Relaxed crystal structures

Pd6AuTe (Fm-3m), relaxed in r2SCAN:
{"group": "Fm-3m", "cell": {"a": 8.003}, "sites": [["Pd", "24d", 0, 0.25, 0.25], ["Au", "4a", 0, 0, 0], ["Te", "4b", 0.5, 0.5, 0.5]]}
